Relaxed structures from a DFT study of these cases:
- perovskite CaTiO3 with 2 La for Ca and 2 Al for Ti in 8 formula units; one quasi-random cell, stress-free
- perovskite LaAlO3; stress-free

They can include metastable forms, forms that only their symmetry keeps from distorting, and reference structures, such as a clean host or a free molecule. Many lattices were held, and may come from another functional. Learned potentials proposed many of the starting structures, and made any amorphous part.

A crystal, started in the perovskite structure (AlCa3LaTi3O12), loosely relaxed in PBEsol with the lattice free:
{"group": "Cc", "cell": {"a": 10.731, "b": 10.75, "c": 7.646, "beta": 90.13}, "sites": [["Al", "4a", 0.2544, 0.0005, 0.76], ["Ca", "4a", 0.2508, 0.2358, 0.5098], ["Ca", "4a", 0.2514, 0.2352, 0.0259], ["Ca", "4a", 0.4913, 0.0044, 0.4927], ["La", "4a", 0.0076, 0.002, 0.5229], ["O", "4a", 0.0333, 0.2669, 0.006], ["O", "4a", 0.1058, 0.3984, 0.7104], ["O", "4a", 0.111, 0.1071, 0.2679], ["O", "4a", 0.145, 0.1414, 0.7425], ["O", "4a", 0.1464, 0.3585, 0.3035], ["O", "4a", 0.2517, 0.0126, 0.009], ["O", "4a", 0.2575, 0.4548, 0.0002], ["O", "4a", 0.359, 0.1431, 0.2766], ["O", "4a", 0.3642, 0.36, 0.7013], ["O", "4a", 0.3967, 0.1036, 0.7462], ["O", "4a", 0.3994, 0.3967, 0.2871], ["O", "4a", 0.4725, 0.2661, 0.0053], ["Ti", "4a", 0.0044, 0.2555, 0.7609], ["Ti", "4a", 0.2488, 0.4981, 0.7656], ["Ti", "4a", 0.4992, 0.2443, 0.7603]]}

A crystal, started in the perovskite structure (2 Al, 6 Ca, 2 La, 24 O and 6 Ti atoms), loosely relaxed in PBEsol with the lattice free:
40
Lattice="7.6022 0 0 0 7.6119 0.0373 0 0.0373 7.6227" pbc="T T T"
Ca 7.588 3.817 0.089
O 7.579 5.897 1.494
O 3.782 2.248 1.658
O 2.189 7.582 1.671
O 5.372 7.583 1.672
Ti 1.886 1.927 1.907
Ti 5.683 1.928 1.907
Ti 1.906 5.661 1.9
Ti 5.678 5.665 1.897
O 7.583 1.508 2.026
O 1.524 3.79 2.143
O 6.036 3.79 2.146
O 3.779 5.441 2.347
Ca 3.786 7.567 3.688
O 2.126 1.667 3.769
O 5.441 1.666 3.769
Ca 3.786 3.553 3.789
O 1.493 5.973 3.804
O 6.065 5.976 3.804
Ca 7.584 0.188 3.948
Ca 7.584 3.894 3.954
O 7.585 2.062 5.424
O 2.076 3.821 5.415
O 5.491 3.821 5.415
O 3.782 6.001 5.423
Al 1.87 1.944 5.646
Al 5.697 1.944 5.646
Ti 1.877 5.682 5.633
Ti 5.69 5.681 5.636
O 1.71 0.038 5.906
O 5.856 0.038 5.908
O 3.783 1.814 5.886
O 7.583 5.51 6.06
Ca 3.783 3.676 7.366
La 3.783 7.611 7.448
La 7.586 0.174 7.559
O 1.662 2.137 7.569
O 5.905 2.138 7.57
O 2.245 5.496 7.627
O 5.315 5.497 7.627

A crystal, started in the perovskite structure (2 Al, 6 Ca, 2 La, 24 O and 6 Ti atoms), relaxed in PBEsol with the lattice free:
40
Lattice="7.6301 -0.0213 0.0007 -0.0212 7.6004 0.0067 0.0007 0.0066 7.6019" pbc="T T T"
O 2.108 6.024 0.006
O 7.562 5.369 1.506
O 2.231 3.801 1.609
O 5.941 7.571 1.621
O 3.791 1.546 1.819
Ti 5.712 1.928 1.945
Ti 5.755 5.643 1.927
Ti 1.904 1.945 1.959
O 7.611 2.227 2.002
Ti 1.929 5.692 1.954
O 5.33 3.79 2.197
O 1.491 7.591 2.164
O 3.744 6.035 2.25
O 5.664 1.6 3.811
O 2.04 2.15 3.82
O 1.565 5.309 3.795
O 6.115 5.867 3.791
Ca 7.552 0.148 3.895
Ca 3.714 0.19 3.879
Ca 7.469 3.72 3.899
Ca 3.673 3.863 3.882
O 3.776 5.906 5.335
O 5.499 3.769 5.419
O 1.672 7.598 5.449
O -0.005 2.086 5.613
Al 1.904 1.912 5.69
Al 5.72 1.899 5.689
Ti 5.699 5.623 5.676
Ti 1.89 5.655 5.664
O 3.811 1.691 5.802
O 2.116 3.791 5.984
O 5.868 7.587 5.952
O 7.59 5.47 6.062
La 3.922 0.014 7.549
Ca 0.149 3.625 7.53
Ca 3.887 3.618 7.53
O 1.801 1.649 7.593
O 5.778 2.133 7.596
O 5.268 5.5 7.594
La 0.067 7.567 7.556

A crystal, started in the perovskite structure (2 Al, 6 Ca, 2 La, 24 O and 6 Ti atoms), relaxed in r2SCAN+rVV10 with the lattice free:
40
Lattice="7.6351 -0.0111 -0.0007 -0.0111 7.6074 0.0079 -0.0007 0.0079 7.6119" pbc="T T T"
O 2.124 6.011 0.006
O 7.576 5.38 1.522
O 2.243 3.808 1.63
O 5.956 7.59 1.641
O 3.794 1.557 1.863
Ti 5.716 1.939 1.95
Ti 5.763 5.653 1.93
Ti 1.903 1.946 1.965
O 7.617 2.241 1.96
Ti 1.938 5.692 1.957
O 5.34 3.801 2.195
O 3.757 6.046 2.249
O 1.506 7.604 2.155
O 5.702 1.635 3.819
O 1.985 2.159 3.828
O 1.566 5.337 3.801
O 6.117 5.882 3.797
Ca 7.574 0.14 3.903
Ca 3.75 0.176 3.893
Ca 7.496 3.714 3.901
Ca 3.688 3.828 3.899
O 3.788 5.882 5.346
O 5.54 3.778 5.439
O 1.728 0.007 5.459
Al 1.905 1.919 5.696
Al 5.723 1.912 5.694
O 7.63 2.047 5.659
Ti 5.709 5.634 5.677
Ti 1.896 5.66 5.67
O 3.812 1.737 5.767
O 5.862 0.003 5.933
O 2.091 3.794 5.977
O 7.604 5.514 6.061
Ca 0.125 3.643 7.532
Ca 3.874 3.647 7.532
La 3.91 0.035 7.556
O 1.838 1.666 7.598
O 5.748 2.131 7.601
O 5.295 5.516 7.605
La 0.067 7.601 7.563

A crystal, started in the perovskite structure (2 Al, 6 Ca, 2 La, 24 O and 6 Ti atoms), relaxed in LDA with the lattice free:
40
Lattice="7.5546 -0.0227 -0.0005 -0.0226 7.5323 0.0078 -0.0005 0.0077 7.5328" pbc="T T T"
O 2.089 5.968 0.006
O 7.496 5.314 1.489
O 2.227 3.769 1.59
O 5.889 7.504 1.616
O 3.756 1.527 1.805
Ti 1.882 1.929 1.941
Ti 5.651 1.907 1.93
Ti 1.892 5.632 1.934
Ti 5.678 5.591 1.913
O 7.538 2.218 1.983
O 5.27 3.755 2.187
O 3.716 5.985 2.241
O 1.478 7.525 2.154
Ca 3.658 0.196 3.841
O 5.609 1.581 3.778
O 2.019 2.139 3.788
Ca 3.622 3.84 3.844
O 1.545 5.246 3.761
O 6.079 5.809 3.758
Ca 7.472 0.153 3.857
Ca 7.378 3.688 3.858
O 3.74 5.859 5.275
O 1.675 0 5.387
O 5.434 3.733 5.363
Al 1.884 1.899 5.638
Al 5.66 1.883 5.633
O -0.006 2.074 5.56
Ti 1.862 5.601 5.614
Ti 5.635 5.574 5.615
O 3.773 1.675 5.747
O 2.103 3.756 5.938
O 5.812 7.518 5.892
O 7.516 5.411 6.014
La 3.88 0.013 7.479
O 1.785 1.637 7.524
O 5.722 2.115 7.524
Ca 0.149 3.589 7.463
Ca 3.853 3.582 7.458
O 5.216 5.449 7.527
La 0.06 7.499 7.489
